Relaxed point defects in Ag2CdGeSe4 (I-42m)

Each is one defect in a periodic cell, named by the atoms that it adds and removes. Nearby atoms may have rearranged, and its site needn't be the most stable one. Unless it was free, the lattice is the bulk crystal's, which may come from another functional.

One Se vacancy (Ag12Cd6Ge6Se23, charge +2), relaxed in r2SCAN+rVV10:
47
Lattice="2.9293 -8.788 -6.0577 2.9293 8.788 -6.0577 8.788 -2.9293 6.0577" pbc="T T T"
Ag 5.811 -3.469 -8.87
Ag 9.067 -0.511 -8.501
Ag 5.427 3.184 -8.493
Se 4.395 1.129 -7.5
Se 7.045 -1.549 -7.426
Se 4.14 -4.751 -7.33
Ge 6.332 -5.236 -6.738
Cd 3 2.975 -6.122
Cd 8.959 -2.809 -5.963
Cd 2.906 -2.707 -5.989
Ge 5.889 0.014 -6.027
Se 7.385 -4.664 -4.718
Se 7.337 1.311 -4.683
Se 4.622 4.489 -4.583
Se 4.584 -1.302 -4.516
Se 10.403 -1.189 -4.462
Se 13.121 -4.814 -4.445
Ag 5.941 -3.128 -3.313
Ag 11.673 -3.062 -3.265
Ag 2.794 0.005 -3.198
Ag 6.155 2.925 -3.022
Ag 8.971 -5.965 -2.922
Ag 8.657 0.018 -2.818
Se 4.229 1.659 -1.746
Se 10.093 -4.182 -1.459
Se 7.284 -1.705 -1.524
Se 1.598 -1.498 -1.453
Se 10.179 1.638 -1.5
Se 10.095 -10.115 -1.373
Se 7.489 -7.423 -1.381
Se 4.289 -4.115 -1.44
Se 7.597 4.38 -1.415
Cd 5.806 0.079 -0.212
Cd 11.3 5.454 -0.223
Cd 5.871 -5.739 -0.005
Ge 8.711 -2.874 -0.027
Ge 2.908 -2.834 0.036
Ge 8.803 2.875 -0.013
Ge 8.831 -8.718 0.114
Se 10.09 -1.504 1.339
Se 7.359 1.552 1.32
Se 4.136 -1.298 1.372
Se 10.315 -7.462 1.483
Se 7.436 -4.193 1.499
Ag 8.892 -5.836 2.935
Ag 5.757 -2.673 2.865
Ag 8.587 -0.112 2.883

One Se vacancy (Ag12Cd6Ge6Se23, charge -2), relaxed in r2SCAN+rVV10:
47
Lattice="2.9293 -8.788 -6.0577 2.9293 8.788 -6.0577 8.788 -2.9293 6.0577" pbc="T T T"
Cd 5.968 0.084 -11.813
Ag 5.993 -2.81 -8.929
Se 4.614 -4.497 -7.479
Se 7.371 -1.139 -7.477
Se 4.703 1.477 -7.548
Cd 3.045 -2.9 -6.11
Cd 2.991 2.93 -6.078
Cd 8.878 -2.838 -6.026
Ge 5.902 0.067 -6.038
Ge 5.687 -5.941 -5.696
Se 13.037 -4.596 -4.565
Se 7.328 -4.389 -4.6
Se 4.545 -1.263 -4.59
Se 10.486 -1.28 -4.552
Se 7.207 1.425 -4.561
Se 4.514 4.564 -4.589
Ag 3.198 -6.65 -3.941
Ag 4.991 -8.676 -3.833
Ag 8.69 -5.889 -2.964
Ag 5.783 -3.05 -3.018
Ag 8.742 -0.025 -3.01
Ag 11.843 -2.899 -2.93
Ag 2.885 -0.012 -2.896
Ag 5.8 2.97 -2.911
Se 7.403 -7.6 -1.484
Se 4.12 -4.347 -1.499
Se 10.135 -10.227 -1.406
Se 10.132 -4.255 -1.425
Se 1.466 -1.636 -1.421
Se 7.392 -1.627 -1.412
Se 4.183 1.649 -1.365
Se 10.115 1.578 -1.428
Se 7.501 4.302 -1.431
Cd 5.863 -5.867 -0.1
Ge 8.868 -8.767 -0.011
Ge 2.912 -2.914 -0.027
Ge 8.809 -2.9 0.023
Cd 5.797 0.059 -0.044
Ge 8.759 2.9 0.06
Se 7.451 -4.296 1.436
Se 10.363 -7.576 1.474
Se 10.154 -1.566 1.469
Se 4.098 -1.445 1.473
Se 7.404 1.533 1.484
Ag 8.83 -6 2.908
Ag 5.799 -2.851 2.9
Ag 8.797 0.013 3.153

One Se vacancy (Ag12Cd6Ge6Se23, charge +1, atomic moments summing to 0.7 μB), relaxed in r2SCAN+rVV10:
47
Lattice="2.9293 -8.788 -6.0577 2.9293 8.788 -6.0577 8.788 -2.9293 6.0577" pbc="T T T"
Ag 5.729 -3.356 -8.968
Ag 9.07 -0.524 -8.487
Ag 5.43 3.199 -8.512
Se 4.412 1.145 -7.494
Se 7.052 -1.556 -7.396
Se 4.241 -4.787 -7.309
Ge 6.617 -5.036 -6.92
Cd 3.027 -2.8 -6.053
Cd 2.977 2.961 -6.113
Ge 5.903 0.017 -6.019
Cd 8.906 -2.883 -5.855
Ge 11.76 0.061 -5.943
Se 7.309 1.355 -4.665
Se 7.383 -4.715 -4.628
Se 4.595 4.482 -4.599
Se 13.068 -4.737 -4.51
Se 4.591 -1.306 -4.532
Se 10.395 -1.191 -4.467
Ag 5.961 -3.108 -3.312
Ag 11.643 -3.048 -3.211
Ag 2.797 0.002 -3.229
Ag 6.028 2.872 -2.959
Ag 8.993 -5.947 -2.893
Ag 8.645 0.015 -2.84
Se 4.184 1.545 -1.663
Se 7.308 -1.715 -1.504
Se 1.603 -1.518 -1.474
Se 10.156 1.635 -1.495
Se 10.074 -10.099 -1.412
Se 7.496 -7.424 -1.379
Se 10.136 -4.211 -1.395
Se 4.296 -4.105 -1.448
Se 7.539 4.374 -1.43
Cd 11.295 5.47 -0.3
Cd 5.808 0.067 -0.211
Cd 5.867 -5.745 -0.018
Ge 2.895 -2.855 0.034
Ge 8.731 -2.886 -0.012
Ge 8.76 2.884 -0.031
Se 7.358 1.55 1.322
Se 10.066 -1.495 1.366
Se 4.121 -1.318 1.374
Se 10.309 -7.452 1.471
Se 7.427 -4.198 1.501
Ag 8.873 -5.852 2.938
Ag 5.73 -2.697 2.87
Ag 8.634 -0.028 2.924

One Se vacancy (Ag12Cd6Ge6Se23, charge -1, atomic moments summing to 0.6 μB), relaxed in r2SCAN+rVV10:
47
Lattice="2.9293 -8.788 -6.0577 2.9293 8.788 -6.0577 8.788 -2.9293 6.0577" pbc="T T T"
Cd 5.96 0.034 -11.793
Ag 5.954 -2.909 -8.933
Se 4.762 1.49 -7.662
Se 7.343 -1.195 -7.534
Se 4.546 -4.523 -7.434
Cd 3.024 2.926 -6.168
Cd 2.966 -2.9 -6.069
Ge 5.901 0.067 -6.106
Cd 8.792 -2.92 -6.031
Ge 5.632 -5.96 -5.741
Se 7.208 -4.475 -4.561
Se 10.422 -1.339 -4.573
Se 4.541 -1.249 -4.642
Se 7.199 1.399 -4.596
Se 4.505 4.549 -4.618
Se 13.031 -4.58 -4.508
Ag 3.38 -6.526 -4.016
Ag 5.107 -8.609 -3.782
Ag 5.764 -2.982 -3.003
Ag 8.744 -0.027 -3.017
Ag 5.797 2.948 -2.965
Ag 8.685 -5.909 -2.945
Ag 11.782 -2.872 -2.885
Ag 2.943 0.04 -2.926
Se 7.39 -7.624 -1.475
Se 4.127 -4.334 -1.497
Se 10.118 1.599 -1.456
Se 10.186 -10.222 -1.352
Se 10.095 -4.26 -1.43
Se 1.528 -1.565 -1.388
Se 7.385 -1.598 -1.404
Se 7.47 4.27 -1.424
Se 4.179 1.678 -1.314
Cd 5.875 -5.852 -0.084
Ge 8.834 -8.801 0.011
Ge 2.935 -2.913 -0.011
Ge 8.798 -2.886 0.025
Cd 5.807 0.068 0.005
Ge 8.789 2.916 0.049
Se 10.194 -1.55 1.423
Se 10.315 -7.597 1.508
Se 7.46 -4.282 1.454
Se 4.134 -1.467 1.507
Se 7.433 1.579 1.492
Ag 8.874 -5.935 2.963
Ag 5.83 -2.864 2.982
Ag 8.807 -0.02 3.095

One Se vacancy (Ag12Cd6Ge6Se23, charge -3, atomic moments summing to 0.6 μB), relaxed in r2SCAN+rVV10:
47
Lattice="2.9293 -8.788 -6.0577 2.9293 8.788 -6.0577 8.788 -2.9293 6.0577" pbc="T T T"
Cd 6.113 0.201 -11.537
Ag 5.95 -2.857 -8.945
Se 4.568 -4.5 -7.477
Se 7.304 -1.169 -7.493
Se 4.646 1.433 -7.53
Cd 3.003 -2.923 -6.066
Cd 8.887 -2.821 -6.075
Cd 2.953 2.907 -6.066
Ge 5.862 0.036 -6.028
Ge 5.705 -5.912 -5.7
Se 13.054 -4.572 -4.57
Se 7.357 -4.366 -4.629
Se 4.514 -1.285 -4.555
Se 10.474 -1.291 -4.582
Se 7.203 1.404 -4.592
Se 4.488 4.542 -4.606
Ag 3.455 -6.394 -3.779
Ag 5.271 -8.4 -3.642
Ag 8.679 -5.916 -2.987
Ag 5.78 -3.082 -3.015
Ag 8.755 -0.034 -3.02
Ag 11.795 -2.926 -2.945
Ag 2.862 -0.022 -2.872
Ag 5.807 2.972 -2.942
Se 7.299 -7.652 -1.644
Se 4.078 -4.458 -1.631
Se 7.517 4.308 -1.465
Se 10.105 -4.29 -1.431
Se 7.37 -1.628 -1.422
Se 10.126 1.586 -1.446
Se 4.195 1.651 -1.372
Se 10.245 -10.343 -1.325
Se 1.373 -1.524 -1.343
Cd 5.817 -5.93 -0.253
Ge 8.884 -8.788 -0.085
Ge 2.884 -2.914 -0.09
Ge 8.762 -2.94 0.008
Cd 5.767 0.04 -0.009
Ge 8.776 2.918 0.045
Se 7.386 -4.368 1.362
Se 10.357 -7.572 1.51
Se 10.104 -1.602 1.458
Se 4.102 -1.464 1.497
Se 7.42 1.53 1.469
Ag 8.881 -5.932 2.925
Ag 5.874 -2.813 2.898
Ag 8.743 -0.02 3.171

One Ag vacancy (Ag11Cd6Ge6Se24, charge -1), relaxed in r2SCAN+rVV10:
47
Lattice="2.9293 -8.788 -6.0577 2.9293 8.788 -6.0577 8.788 -2.9293 6.0577" pbc="T T T"
Ag 5.833 -2.879 -9.087
Se 4.77 1.47 -7.598
Se 4.539 -4.517 -7.513
Se 7.222 -1.321 -7.5
Cd 3.038 2.901 -6.154
Cd 8.828 -2.909 -6.072
Ge 5.846 0.02 -6.072
Cd 2.99 -8.656 -5.957
Ge 5.851 -5.856 -6.029
Cd 2.905 -2.999 -5.978
Se 7.227 -4.49 -4.623
Se 13.035 -4.443 -4.6
Se 4.56 -1.372 -4.603
Se 10.424 -1.357 -4.61
Se 7.237 1.313 -4.609
Se 4.505 4.562 -4.612
Se 4.401 -6.925 -4.497
Ag 5.721 -8.717 -3.186
Ag 5.818 2.884 -3.084
Ag 8.768 -5.883 -3.01
Ag 2.893 -0.065 -3.04
Ag 8.802 -0.055 -3.001
Ag 8.766 5.831 -3.036
Ag 5.745 -3.111 -2.922
Ag 11.806 -2.819 -2.865
Se 7.395 -7.479 -1.453
Se 3.989 -4.407 -1.547
Se 7.414 -1.658 -1.464
Se 10.156 1.6 -1.463
Se 7.434 4.213 -1.462
Se 10.082 -10.133 -1.436
Se 10.155 -4.284 -1.432
Se 1.506 -1.575 -1.404
Se 4.232 1.572 -1.441
Cd 5.77 -5.789 -0.094
Ge 8.803 -8.727 0.027
Ge 2.934 -2.922 -0.037
Ge 8.803 -2.935 -0.003
Cd 5.89 0.023 -0.006
Ge 8.835 2.95 -0.001
Se 7.452 -4.298 1.42
Se 4.265 -1.57 1.434
Se 10.166 -1.567 1.4
Se 7.492 1.599 1.448
Se 10.276 -7.659 1.544
Ag 8.882 -5.96 2.898
Ag 8.789 -0.049 3.054

One Cd vacancy (Ag12Cd5Ge6Se24, charge -2), relaxed in r2SCAN+rVV10:
47
Lattice="2.9293 -8.788 -6.0577 2.9293 8.788 -6.0577 8.788 -2.9293 6.0577" pbc="T T T"
Ag 5.729 -2.861 -9.204
Se 4.501 1.32 -7.555
Se 4.561 -4.509 -7.535
Se 7.187 -1.343 -7.55
Cd 2.96 -2.954 -6.058
Cd 8.863 -2.882 -6.103
Ge 5.87 0.016 -6.101
Cd 2.951 2.959 -6.08
Ge 5.854 -5.856 -6.016
Se 4.425 -7.271 -4.86
Se 13.184 -4.4 -4.859
Se 7.27 -4.482 -4.638
Se 4.516 -1.289 -4.618
Se 10.407 -1.305 -4.603
Se 7.215 1.341 -4.638
Se 4.539 4.522 -4.616
Ag 5.746 -8.711 -3.18
Ag 3.006 -5.955 -3.151
Ag 11.781 -3.089 -3.152
Ag 5.824 -2.964 -3.066
Ag 8.794 -5.882 -2.999
Ag 8.757 -0.038 -3.014
Ag 5.841 2.902 -3.033
Ag 2.822 -0.13 -2.929
Se 7.392 -7.484 -1.474
Se 4.244 -4.318 -1.472
Se 4.246 1.584 -1.451
Se 10.088 1.583 -1.451
Se 7.468 4.232 -1.468
Se 10.142 -4.244 -1.436
Se 7.414 -1.623 -1.417
Se 10.243 -10.219 -1.192
Se 1.49 -1.495 -1.205
Ge 2.918 -2.905 -0.051
Ge 8.828 -8.782 -0.049
Cd 5.902 -5.819 -0.01
Ge 8.805 -2.913 0.034
Cd 5.817 0.011 0.042
Ge 8.82 2.961 0.06
Se 10.103 -7.403 1.464
Se 7.477 -4.257 1.491
Se 4.293 -1.65 1.482
Se 10.156 -1.57 1.471
Se 7.473 1.556 1.471
Ag 8.692 -0.104 3.139
Ag 8.889 -5.8 3.158
Ag 5.963 -2.812 3.162

One Cd vacancy (Ag12Cd5Ge6Se24, charge -1, atomic moments summing to 0.7 μB), relaxed in r2SCAN+rVV10:
47
Lattice="2.9293 -8.788 -6.0577 2.9293 8.788 -6.0577 8.788 -2.9293 6.0577" pbc="T T T"
Ag 5.682 -2.817 -9.215
Se 7.18 -1.334 -7.555
Se 4.51 1.327 -7.551
Se 4.559 -4.514 -7.536
Cd 2.966 -2.943 -6.06
Cd 8.847 -2.895 -6.113
Ge 5.871 0.018 -6.091
Ge 5.864 -5.85 -6.026
Se 4.413 -7.282 -4.873
Se 13.205 -4.369 -4.915
Se 7.26 -4.483 -4.63
Se 4.522 -1.294 -4.609
Se 10.412 -1.344 -4.592
Se 7.222 1.343 -4.627
Se 4.499 4.528 -4.58
Ag 5.743 -8.693 -3.185
Ag 3.023 -5.961 -3.156
Ag 11.824 -3.106 -3.153
Ag 5.817 -2.971 -3.055
Ag 8.788 -5.877 -2.997
Ag 8.766 -0.046 -3.022
Ag 5.844 2.901 -3.032
Ag 2.829 -0.136 -2.936
Se 7.397 -7.491 -1.461
Se 4.223 -4.31 -1.452
Se 10.099 1.585 -1.461
Se 7.475 4.239 -1.477
Se 10.141 -4.245 -1.437
Se 7.412 -1.625 -1.415
Se 4.244 1.575 -1.446
Se 10.239 -10.216 -1.202
Se 1.483 -1.49 -1.206
Ge 8.824 -8.797 -0.037
Cd 5.895 -5.821 -0.011
Ge 2.895 -2.902 -0.022
Ge 8.805 -2.911 0.032
Cd 5.834 0.017 0.045
Cd 11.725 0.021 -0.018
Ge 8.818 2.954 0.042
Se 10.124 -7.418 1.478
Se 7.479 -4.273 1.492
Se 4.285 -1.631 1.499
Se 10.154 -1.578 1.479
Se 7.48 1.57 1.482
Ag 8.908 -5.803 3.141
Ag 5.975 -2.811 3.135
Ag 8.695 -0.104 3.13

One Ge vacancy (Ag12Cd6Ge5Se24, charge -4), relaxed in r2SCAN+rVV10:
47
Lattice="2.9293 -8.788 -6.0577 2.9293 8.788 -6.0577 8.788 -2.9293 6.0577" pbc="T T T"
Cd 5.847 0.016 -11.929
Ag 6.059 -2.874 -8.958
Ag 8.677 -0.234 -9.046
Ag 5.695 2.888 -8.986
Se 4.502 -4.509 -7.497
Se 7.065 -1.195 -7.364
Se 4.652 1.242 -7.374
Cd 8.682 -2.798 -6.276
Cd 3.068 2.85 -6.256
Ge 5.858 -5.847 -6.06
Ge 5.873 5.847 -6.053
Cd 3.078 -2.755 -5.895
Cd 8.701 2.829 -5.86
Se 10.381 -1.368 -4.662
Se 4.664 -1.168 -4.729
Se 7.102 1.227 -4.746
Se 7.221 -4.491 -4.644
Se 4.525 4.521 -4.629
Se 4.553 -7.155 -4.519
Se 13.03 -4.541 -4.468
Ag 5.654 -2.891 -3.159
Ag 8.726 0.111 -3.162
Ag 2.961 -0.231 -3.112
Ag 5.945 2.796 -3.141
Ag 8.743 -5.852 -3.007
Ag 11.708 2.879 -3.025
Ag 8.744 5.825 -3.01
Ag 11.771 -2.718 -2.901
Se 7.471 -1.641 -1.553
Se 7.413 -7.483 -1.464
Se 4.196 1.583 -1.526
Se 10.13 -10.161 -1.405
Se 4.28 -4.276 -1.414
Se 10.132 -4.263 -1.446
Se 1.528 -1.574 -1.368
Se 10.095 1.572 -1.41
Se 7.409 4.222 -1.421
Cd 5.902 0.026 -0.175
Ge 8.766 -8.764 0.001
Ge 8.813 -2.89 -0.022
Ge 8.816 2.968 0.036
Se 10.169 -7.414 1.378
Se 7.472 -4.247 1.429
Se 10.171 -1.576 1.43
Se 4.333 -1.541 1.379
Se 7.429 1.579 1.422
Ag 8.799 -0.039 3.028

One Ge vacancy (Ag12Cd6Ge5Se24, charge -3, atomic moments summing to 0.7 μB), relaxed in r2SCAN+rVV10:
47
Lattice="2.9293 -8.788 -6.0577 2.9293 8.788 -6.0577 8.788 -2.9293 6.0577" pbc="T T T"
Cd 5.83 0.016 -11.978
Ag 5.974 -2.949 -8.978
Ag 8.771 -0.091 -8.996
Ag 5.775 2.92 -9.038
Se 4.454 -4.567 -7.517
Se 7.101 -1.25 -7.475
Se 4.64 1.261 -7.48
Cd 8.655 -2.789 -6.157
Cd 3.093 2.799 -6.16
Ge 5.851 -5.847 -6.073
Ge 5.861 5.833 -6.011
Cd 3.071 -2.778 -5.947
Cd 8.791 2.854 -5.855
Se 4.765 -1.088 -5.017
Se 7.145 1.273 -4.78
Se 4.553 -7.178 -4.555
Se 7.047 -4.386 -4.593
Se 10.354 -1.287 -4.624
Se 4.558 4.476 -4.566
Se 13.029 -4.54 -4.488
Ag 8.704 -5.75 -3.143
Ag 5.295 -2.662 -3.12
Ag 3.17 -0.496 -3.121
Ag 8.668 0.176 -3.08
Ag 6.013 2.744 -3.065
Ag 11.676 2.88 -2.996
Ag 8.731 5.81 -2.966
Ag 11.717 -2.749 -2.946
Se 7.487 -7.409 -1.464
Se 10.111 -4.285 -1.467
Se 7.45 -1.656 -1.548
Se 4.195 1.557 -1.524
Se 10.132 -10.138 -1.42
Se 4.289 -4.279 -1.381
Se 1.554 -1.592 -1.369
Se 7.388 4.239 -1.355
Se 10.124 1.545 -1.348
Cd 5.882 -0.004 -0.138
Ge 8.787 -8.747 0.002
Ge 8.828 -2.897 -0.028
Ge 8.803 2.943 0.056
Se 10.167 -7.39 1.406
Se 4.309 -1.56 1.429
Se 7.488 -4.214 1.46
Se 10.271 -1.711 1.475
Se 7.416 1.561 1.451
Ag 8.837 -0.113 2.919

One interstitial Se atom (Ag12Cd6Ge6Se25, charge -2), loosely relaxed in r2SCAN+rVV10:
49
Lattice="2.9293 -8.788 -6.0577 2.9293 8.788 -6.0577 8.788 -2.9293 6.0577" pbc="T T T"
Ag 5.76 -2.764 -8.985
Se 4.526 -4.664 -7.697
Se 7.353 -1.277 -7.562
Se 4.535 1.42 -7.557
Ge 5.937 -5.842 -6.162
Ge 5.976 0.1 -6.191
Ge 5.704 5.721 -6.041
Cd 8.808 -2.842 -5.826
Se 4.424 -1.187 -4.974
Se 4.633 -7.25 -4.74
Se 6.832 -4.261 -4.656
Se 7.333 1.41 -4.727
Se 13.257 -4.203 -4.627
Se 10.307 -1.046 -4.516
Se 4.351 4.502 -4.542
Se 10.682 -6.673 -4.074
Ag 2.919 -5.96 -3.264
Ag 8.68 -5.284 -3.251
Ag 5.944 2.967 -3.172
Ag 8.609 5.598 -3.199
Ag 6.062 -8.746 -3.087
Ag 11.588 -2.854 -3.057
Ag 5.092 -2.669 -3.048
Ag 11.677 2.778 -2.996
Ag 8.517 0.188 -2.679
Ag 3.632 -0.096 -2.551
Se 7.513 -2.159 -2.241
Se 7.653 -7.326 -1.61
Se 1.685 -1.66 -1.576
Se 9.872 -10.304 -1.451
Se 4.12 -4.416 -1.432
Se 10.087 -4.13 -1.358
Se 7.403 4.309 -1.28
Se 10.127 1.638 -1.232
Se 4.765 1.728 -1.157
Cd 5.772 -0.807 -0.69
Cd 11.744 -5.886 -0.338
Cd 0.144 0.101 -0.251
Cd 6.036 -5.809 -0.139
Ge 8.794 -8.739 -0.038
Ge 8.717 -2.626 0.13
Cd 11.575 -0.202 0.224
Ge 8.872 3.139 0.209
Se 7.882 -0.399 0.801
Se 10.208 -7.375 1.32
Se 4.197 -1.706 1.308
Se 7.505 -4.339 1.446
Se 10.619 -2.027 1.821
Ag 8.973 -0.686 3.281

One interstitial Se atom (Ag12Cd6Ge6Se25, charge -1, atomic moments summing to 0.7 μB), loosely relaxed in r2SCAN+rVV10:
49
Lattice="2.9293 -8.788 -6.0577 2.9293 8.788 -6.0577 8.788 -2.9293 6.0577" pbc="T T T"
Ag 5.762 -2.699 -8.976
Se 4.605 -4.636 -7.637
Se 7.348 -1.283 -7.504
Se 4.563 1.383 -7.542
Ge 5.973 -5.901 -6.117
Ge 5.984 0.094 -6.134
Ge 5.699 5.702 -6.03
Cd 8.856 -2.863 -5.864
Cd 2.868 2.744 -5.914
Se 4.396 -1.162 -4.894
Se 4.608 -7.281 -4.748
Se 6.914 -4.291 -4.638
Se 13.214 -4.219 -4.644
Se 10.328 -1.069 -4.555
Se 7.312 1.396 -4.635
Se 4.314 4.52 -4.536
Se 10.549 -6.671 -4.165
Ag 2.931 -5.966 -3.27
Ag 5.86 2.983 -3.155
Ag 6.016 -8.754 -3.09
Ag 5.082 -2.845 -3.112
Ag 11.59 -2.823 -3.081
Ag 8.654 -5.24 -3.022
Ag 11.672 2.863 -2.987
Ag 8.709 5.736 -3.037
Ag 3.606 -0.015 -2.634
Ag 8.469 0.081 -2.645
Se 7.515 -2.272 -2.136
Se 10.102 -10.113 -1.56
Se 7.624 -7.363 -1.587
Se 1.72 -1.653 -1.572
Se 4.116 -4.466 -1.391
Se 10.212 -4.133 -1.301
Se 10.126 1.606 -1.286
Se 7.423 4.286 -1.312
Se 4.792 1.669 -1.126
Cd 5.573 -0.98 -0.735
Cd 11.783 -5.954 -0.216
Ge 8.834 -8.765 -0.06
Cd 6.023 -5.876 -0.078
Ge 8.777 -2.726 0.147
Ge 8.883 3.098 0.176
Se 7.858 -0.474 0.497
Se 10.169 -7.388 1.361
Se 4.186 -1.757 1.363
Se 7.471 -4.294 1.46
Se 10.524 -1.875 1.846
Ag 8.912 -0.077 2.849
Cd 8.898 -2.889 5.789

One interstitial Ag atom (Ag13Cd6Ge6Se24, charge +1), relaxed in r2SCAN+rVV10:
49
Lattice="2.9293 -8.788 -6.0577 2.9293 8.788 -6.0577 8.788 -2.9293 6.0577" pbc="T T T"
Ag 5.784 -2.943 -9.06
Ag 8.708 -0.09 -9.129
Ag 5.928 2.875 -9.015
Se 4.49 -4.596 -7.556
Se 7.135 -1.355 -7.497
Se 4.507 1.321 -7.511
Cd 2.955 -8.683 -6.082
Ge 5.884 -5.828 -6.08
Cd 2.973 -2.953 -6.116
Cd 8.823 -2.826 -6.059
Ge 5.857 0.017 -6.047
Cd 8.772 2.901 -6.031
Cd 3.043 2.958 -6.036
Se 7.26 -4.502 -4.663
Se 4.576 -7.171 -4.624
Se 13.112 -4.421 -4.599
Se 4.435 -1.276 -4.644
Se 10.378 -1.264 -4.583
Se 7.248 1.27 -4.576
Se 4.53 4.577 -4.57
Ag 5.644 -3.073 -3.262
Ag 11.671 -2.912 -3.059
Ag 5.925 2.939 -3.137
Ag 8.798 5.882 -2.988
Ag 8.582 -5.838 -2.875
Ag 8.778 -0.039 -2.852
Ag 3.053 -0.121 -2.75
Se 10.135 -10.07 -1.483
Se 10.133 -4.312 -1.492
Se 7.318 -1.801 -1.489
Se 4.334 1.68 -1.48
Se 10.204 1.758 -1.457
Se 7.413 4.315 -1.468
Se 7.354 -7.54 -1.431
Se 4.277 -4.262 -1.412
Se 1.504 -1.654 -1.418
Ge 8.803 -8.765 -0.004
Ge 8.79 -3.048 -0.009
Ge 2.933 -2.909 0.006
Cd 5.794 0.035 -0.008
Ag 8.783 -0.04 -0.006
Ge 8.811 3.109 0.002
Se 10.252 -7.523 1.413
Se 4.294 -1.586 1.447
Se 7.416 -4.286 1.469
Se 10.254 -1.779 1.47
Se 7.399 1.78 1.47
Ag 8.927 -5.871 2.815
Ag 8.782 -0.045 2.855

One interstitial Cd atom (Ag12Cd7Ge6Se24, charge +2), relaxed in r2SCAN+rVV10:
49
Lattice="2.9293 -8.788 -6.0577 2.9293 8.788 -6.0577 8.788 -2.9293 6.0577" pbc="T T T"
Ag 8.665 0.113 -9.068
Ag 5.807 3.01 -8.897
Ag 6.018 -2.987 -8.792
Se 4.483 1.201 -7.637
Se 7.234 -1.254 -7.39
Se 4.434 -4.502 -7.347
Cd 3.108 3.019 -6.386
Cd 3.031 -8.761 -6.02
Ge 5.928 -5.825 -5.954
Ge 11.734 0.024 -6.008
Ge 5.827 0.081 -6.012
Cd 8.826 -2.83 -5.942
Se 13.114 -4.65 -4.691
Se 4.45 4.59 -4.677
Se 4.468 -7.064 -4.562
Se 7.18 1.452 -4.633
Se 7.273 -4.497 -4.531
Se 10.426 -1.281 -4.5
Se 4.456 -1.189 -4.535
Ag 11.701 -3.126 -3.19
Ag 5.738 -2.946 -3.15
Ag 8.613 -0.062 -3.104
Ag 5.756 2.975 -3.099
Ag 11.718 2.733 -2.987
Ag 8.823 -5.93 -2.949
Ag 2.829 0.148 -2.884
Se 7.318 4.439 -1.579
Se 10.065 -4.169 -1.455
Se 1.536 -1.609 -1.498
Se 7.328 -1.608 -1.477
Se 9.936 1.593 -1.525
Se 7.447 -7.476 -1.41
Se 4.299 -4.211 -1.374
Se 4.288 1.671 -1.401
Se 9.919 -10.365 -1.335
Ge 8.647 3.11 -0.201
Cd 5.959 -5.785 0.036
Ge 2.939 -2.825 -0.021
Ge 8.732 -2.822 -0.027
Cd 5.852 0.004 0.002
Cd 11.615 -5.642 0.097
Se 10.215 -7.45 1.439
Se 10.248 -1.452 1.355
Se 7.464 1.691 1.365
Se 7.61 -4.25 1.499
Se 4.175 -1.453 1.469
Cd 10.071 1.302 1.894
Ag 5.811 -2.95 2.751
Ag 9.085 -0.722 3.614

One interstitial Cd atom (Ag12Cd7Ge6Se24, charge +1, atomic moments summing to 0.7 μB), relaxed in r2SCAN+rVV10:
49
Lattice="2.9293 -8.788 -6.0577 2.9293 8.788 -6.0577 8.788 -2.9293 6.0577" pbc="T T T"
Ag 8.745 0.045 -9.043
Ag 5.906 2.983 -8.882
Ag 5.979 -2.928 -8.768
Se 4.455 1.256 -7.625
Se 7.215 -1.229 -7.366
Se 4.442 -4.5 -7.257
Cd 8.821 -2.851 -5.965
Ge 11.74 0.009 -5.99
Ge 5.77 0.094 -6.012
Cd 8.792 2.92 -6.038
Ge 5.938 -5.842 -5.926
Se 13.102 -4.57 -4.688
Se 4.374 4.68 -4.728
Se 7.094 1.452 -4.591
Se 4.514 -7.131 -4.536
Se 7.317 -4.533 -4.52
Se 10.358 -1.251 -4.511
Se 4.4 -1.16 -4.529
Ag 5.752 -2.925 -3.267
Ag 11.657 -3.06 -3.192
Ag 5.632 3.078 -3.146
Ag 8.863 -5.995 -2.961
Ag 8.577 -0.024 -3.044
Ag 2.765 0.276 -2.955
Ag 11.784 2.832 -2.97
Se 9.956 1.656 -1.579
Se 7.311 4.41 -1.579
Se 10.108 -4.257 -1.477
Se 7.323 -1.679 -1.508
Se 1.621 -1.553 -1.502
Se 9.931 -10.341 -1.35
Se 7.463 -7.485 -1.39
Se 4.375 -4.182 -1.423
Se 4.293 1.676 -1.396
Cd 11.796 0.092 -0.285
Ge 8.685 3.119 -0.184
Ge 8.703 -2.949 -0.055
Ge 3.009 -2.821 -0.017
Cd 0.109 0.023 0.02
Cd 5.934 0.03 -0.044
Cd 11.592 -5.701 0.154
Se 10.108 -1.469 1.286
Se 4.275 -1.415 1.438
Se 7.53 1.67 1.361
Se 10.204 -7.502 1.506
Se 7.526 -4.353 1.457
Cd 10.145 1.266 1.954
Ag 5.814 -2.977 2.766
Ag 9.187 -0.774 3.685
